Relaxed structures from a DFT study of ZrCl4 adsorbed on bare bixbyite Y2O3(111)

They can include metastable forms and reference structures, such as a clean host or a free molecule. Learned potentials proposed many of the starting structures, and made any amorphous part.

A slab (Cl4O72Y48Zr), relaxed in r2SCAN+rVV10 with the first 40 atoms held:
125
Lattice="14.9658 0 0 -7.4829 12.9608 0 0 0 29" pbc="T T F"
O -0.028 6.558 5
O -1.793 9.699 5
O 1.81 9.658 5.001
O 3.585 6.307 5.317
O -3.818 6.697 5.316
O 0.222 12.912 5.317
O 9.199 3.11 5.449
O 7.665 6.412 5.45
O 10.955 0.029 5.457
O 5.573 3.434 5.451
O 2.027 3.454 5.459
O 9.457 9.473 5.458
Y 7.277 2.026 5.811
Y 9.565 5.29 5.811
Y 5.596 5.64 5.811
Y -0.003 8.639 5.75
Y -1.866 5.791 5.893
Y 3.393 8.45 5.894
Y -1.538 11.675 5.894
Y 11.103 2.109 6.04
Y 3.754 2.286 6.041
Y 1.62 5.535 6.039
Y 7.582 8.562 6.041
Y -3.504 8.785 6.039
Y 1.873 11.597 6.039
Y 0.318 2.337 6.259
Y -5.621 11.512 6.259
Y 5.294 12.068 6.259
O 1.976 0.774 6.368
O 13.301 1.325 6.368
O 7.161 10.857 6.368
O 5.379 0.816 6.641
O 11.563 4.25 6.64
O 5.496 7.889 6.642
O -0.355 4.382 6.806
O 3.86 10.463 6.805
O -3.515 11.072 6.805
O -1.696 7.598 7.076
O 1.743 7.694 7.076
O -0.058 10.624 7.076
O 7.547 2.278 7.979
O 5.678 5.268 7.976
O 9.197 5.394 7.974
O 10.994 1.897 8.214
O 3.624 2.476 8.215
O 7.817 8.575 8.211
O 0.282 2.118 8.442
O 2.015 5.12 8.355
O -4.049 8.646 8.364
O -5.798 11.65 8.447
O 2.029 12.136 8.357
O 5.511 12.168 8.444
Y 5.571 1.331 8.809
Y 13.129 1.419 8.818
Y 10.993 4.157 8.809
Y 5.849 7.456 8.812
Y 7.177 10.67 8.839
Y 2.132 0.88 8.857
Y 0.005 4.334 9.011
Y 7.466 4.312 9.018
Y -3.73 10.784 9.045
Y 3.733 10.809 9.02
Y 9.099 1.172 9.225
Y 3.947 4.468 9.232
Y 1.876 7.244 9.18
Y 9.371 7.291 9.199
Y -2.138 7.739 9.21
Y 0.291 10.917 9.213
O -0.242 6.537 9.564
O 1.986 9.463 9.595
O -1.687 9.921 9.641
O -2.022 3.525 9.693
O 5.444 9.471 9.676
O -3.448 12.939 9.695
O 7.139 0.064 9.818
O 11.304 6.129 9.839
O 3.994 6.719 9.832
O 9.266 3.351 10.048
O 5.742 3.229 10.062
O 7.403 6.354 10.053
O 13.208 0.978 10.965
O 1.687 1.088 10.984
O 7.55 10.968 10.967
O 3.615 11.154 11.239
O 0.246 4.283 11.259
O -3.962 10.486 11.264
O 9.463 0.752 11.408
O 3.357 4.381 11.392
O 9.562 7.82 11.378
O 1.715 7.347 11.532
O -1.984 7.734 11.547
O 0.306 10.744 11.636
Y -0.167 6.386 11.742
Y 2.178 9.547 11.792
Y -1.848 10.012 11.863
Y 7.366 0.052 11.991
Y -1.614 3.045 11.958
Y 3.84 6.518 12.017
Y 11.1 6.457 11.996
Y 5.602 9.998 11.989
Y -3.98 12.815 12.006
Y 11.559 0.195 12.152
Y 1.838 2.893 12.226
Y 9.335 2.993 12.209
Y 5.376 3.333 12.232
Y 7.646 6.601 12.223
Y 9.025 9.921 12.182
Y -7.476 12.95 12.273
O 9.371 5.197 12.53
O 7.273 2.214 12.573
O 5.747 5.51 12.576
O 4.003 8.605 12.562
O -1.983 12.093 12.561
O 3.784 1.945 12.745
O 11.385 2.394 12.691
O 7.247 8.677 12.703
O -0.036 2.064 13.022
O -5.698 11.909 13.034
O 5.665 11.948 13.017
O -1.962 5.297 13.098
Cl -0.409 8.358 14.198
Cl 0.878 5.353 14.363
Zr -1.528 6.12 14.734
Cl -3.637 7.48 14.669
Cl -1.997 4.824 16.631

A slab (Cl4O72Y48Zr), relaxed in r2SCAN+rVV10 with the first 40 atoms held:
125
Lattice="14.9658 0 0 -7.4829 12.9608 0 0 0 29" pbc="T T F"
O -0.028 6.558 5
O -1.793 9.699 5
O 1.81 9.658 5.001
O 3.585 6.307 5.317
O -3.818 6.697 5.316
O 0.222 12.912 5.317
O 9.199 3.11 5.449
O 7.665 6.412 5.45
O 10.955 0.029 5.457
O 5.573 3.434 5.451
O 2.027 3.454 5.459
O 9.457 9.473 5.458
Y 7.277 2.026 5.811
Y 9.565 5.29 5.811
Y 5.596 5.64 5.811
Y -0.003 8.639 5.75
Y -1.866 5.791 5.893
Y 3.393 8.45 5.894
Y -1.538 11.675 5.894
Y 11.103 2.109 6.04
Y 3.754 2.286 6.041
Y 1.62 5.535 6.039
Y 7.582 8.562 6.041
Y -3.504 8.785 6.039
Y 1.873 11.597 6.039
Y 0.318 2.337 6.259
Y -5.621 11.512 6.259
Y 5.294 12.068 6.259
O 1.976 0.774 6.368
O 13.301 1.325 6.368
O 7.161 10.857 6.368
O 5.379 0.816 6.641
O 11.563 4.25 6.64
O 5.496 7.889 6.642
O -0.355 4.382 6.806
O 3.86 10.463 6.805
O -3.515 11.072 6.805
O -1.696 7.598 7.076
O 1.743 7.694 7.076
O -0.058 10.624 7.076
O 7.564 2.281 7.97
O 5.686 5.284 7.975
O 9.209 5.397 7.976
O 11.005 1.897 8.214
O 3.62 2.479 8.204
O 7.808 8.577 8.217
O 2.004 5.149 8.343
O 0.291 2.133 8.448
O -4.047 8.65 8.357
O 2.04 12.133 8.36
O 5.505 12.149 8.443
O -5.822 11.654 8.451
Y 5.58 1.331 8.808
Y 13.14 1.419 8.845
Y 11.017 4.161 8.808
Y 5.856 7.453 8.813
Y 7.167 10.663 8.847
Y 2.126 0.888 8.864
Y 7.49 4.31 9.017
Y -3.753 10.789 9.025
Y 3.743 10.804 9.005
Y 0.004 4.353 9.065
Y 9.117 1.181 9.231
Y 3.953 4.458 9.164
Y 1.828 7.252 9.156
Y 9.391 7.298 9.218
Y -2.12 7.751 9.227
Y 0.26 10.958 9.181
O 1.955 9.457 9.575
O -1.716 9.947 9.593
O -2 3.517 9.68
O -0.215 6.592 9.7
O 5.428 9.443 9.72
O -3.449 12.943 9.677
O 7.147 0.094 9.82
O 11.328 6.15 9.809
O 3.936 6.762 9.834
O 5.764 3.224 10.028
O 7.412 6.355 10.043
O 9.289 3.354 10.058
O 13.202 0.933 10.969
O 1.694 1.084 10.988
O 7.493 10.944 10.991
O -3.993 10.514 11.239
O 0.369 4.305 11.277
O 3.433 4.343 11.292
O 3.679 11.085 11.257
O 9.493 0.707 11.393
O 9.561 7.822 11.395
O 0.252 10.775 11.5
O -2.022 7.848 11.613
Y 2.089 9.722 11.73
Y -1.886 10.066 11.797
Y 7.39 0.058 12.01
Y -1.619 3.111 12
Y -0.328 6.348 11.972
Y 3.902 6.339 11.971
Y 11.21 6.358 11.988
Y 5.629 10.018 12.038
Y -3.987 12.827 11.994
O 1.698 7.497 12.112
Y 11.57 0.185 12.197
Y 1.868 2.915 12.241
Y 9.383 2.991 12.229
Y 5.424 3.295 12.204
Y 7.71 6.595 12.209
Y 9.011 9.918 12.163
Y 0.014 0.025 12.285
O 5.801 5.487 12.5
O -1.979 12.125 12.547
O 7.317 2.21 12.559
O -2.057 5.177 12.551
O 9.391 5.189 12.564
O 3.826 1.942 12.707
O 11.387 2.321 12.724
O 7.209 8.661 12.713
O 0.012 2.082 13.038
O -5.7 11.898 13.02
O 5.698 11.917 13.036
O 3.821 8.484 13.109
Cl 2.574 5.37 14.229
Zr 2.343 7.958 14.288
Cl 1.755 10.45 14.372
Cl -0.192 7.645 14.517
Cl 3.248 7.891 16.469
